Relaxed crystal structures

Cs2SrV4O12 (P4/mmm), relaxed in r2SCAN+rVV10:
{"group": "P4/mmm", "cell": {"a": 7.881, "c": 5.578}, "sites": [["Cs", "2e", 0, 0.5, 0.5], ["Sr", "1b", 0, 0, 0.5], ["V", "4j", 0.2765, 0.2765, 0], ["O", "4n", 0.2356, 0.5, 0], ["O", "8r", 0.1928, 0.1928, 0.2417]]}

Rb2SrV4O12 (P4/mmm), relaxed in r2SCAN+rVV10:
{"group": "P4/mmm", "cell": {"a": 7.843, "c": 5.508}, "sites": [["Rb", "2e", 0, 0.5, 0.5], ["Sr", "1b", 0, 0, 0.5], ["V", "4j", 0.2762, 0.2762, 0], ["O", "4n", 0.2338, 0.5, 0], ["O", "8r", 0.1928, 0.1928, 0.2455]]}

SrBi2O4 (P4/mmm), relaxed in r2SCAN+rVV10:
{"group": "P4/mmm", "cell": {"a": 3.934, "c": 9.399}, "sites": [["Sr", "1a", 0, 0, 0], ["Bi", "2h", 0.5, 0.5, 0.273], ["O", "4i", 0, 0.5, 0.1731]]}

BaSr(O2)2 (P4/mmm), relaxed in r2SCAN+rVV10:
{"group": "P4/mmm", "cell": {"a": 3.676, "c": 6.72}, "sites": [["Sr", "1a", 0, 0, 0], ["Ba", "1d", 0.5, 0.5, 0.5], ["O", "2h", 0.5, 0.5, 0.1102], ["O", "2g", 0, 0, 0.3894]]}

Ra7SrO8 (P4/mmm), relaxed in r2SCAN+rVV10:
{"group": "P4/mmm", "cell": {"a": 7.971, "c": 5.639}, "sites": [["Sr", "1a", 0, 0, 0], ["Ra", "1c", 0.5, 0.5, 0], ["Ra", "2f", 0, 0.5, 0], ["Ra", "4k", 0.2456, 0.2456, 0.5], ["O", "4j", 0.2372, 0.2372, 0], ["O", "1b", 0, 0, 0.5], ["O", "1d", 0.5, 0.5, 0.5], ["O", "2e", 0, 0.5, 0.5]]}

Ra7SrO8 (P4/mmm), relaxed in r2SCAN+rVV10:
{"group": "P4/mmm", "cell": {"a": 3.987, "c": 22.597}, "sites": [["Sr", "1a", 0, 0, 0], ["O", "1c", 0.5, 0.5, 0], ["Ra", "2h", 0.5, 0.5, 0.1181], ["O", "2g", 0, 0, 0.1116], ["Ra", "2g", 0, 0, 0.2457], ["O", "2h", 0.5, 0.5, 0.2491], ["Ra", "2h", 0.5, 0.5, 0.3729], ["O", "2g", 0, 0, 0.3711], ["Ra", "1b", 0, 0, 0.5], ["O", "1d", 0.5, 0.5, 0.5]]}

Ra5SrO(O2)5 (P4/mmm), relaxed in r2SCAN+rVV10:
{"group": "P4/mmm", "cell": {"a": 3.889, "c": 20.02}, "sites": [["Sr", "1a", 0, 0, 0], ["O", "1c", 0.5, 0.5, 0], ["Ra", "2h", 0.5, 0.5, 0.1503], ["O", "2g", 0, 0, 0.1172], ["O", "2g", 0, 0, 0.1904], ["Ra", "2g", 0, 0, 0.3265], ["O", "2h", 0.5, 0.5, 0.2888], ["O", "2h", 0.5, 0.5, 0.3632], ["Ra", "1d", 0.5, 0.5, 0.5], ["O", "2g", 0, 0, 0.4629]]}

Tl2SrV4O12 (P4/mmm), relaxed in r2SCAN+rVV10:
{"group": "P4/mmm", "cell": {"a": 7.831, "c": 5.491}, "sites": [["Tl", "2e", 0, 0.5, 0.5], ["Sr", "1b", 0, 0, 0.5], ["V", "4j", 0.276, 0.276, 0], ["O", "4n", 0.2332, 0.5, 0], ["O", "8r", 0.1925, 0.1925, 0.2464]]}
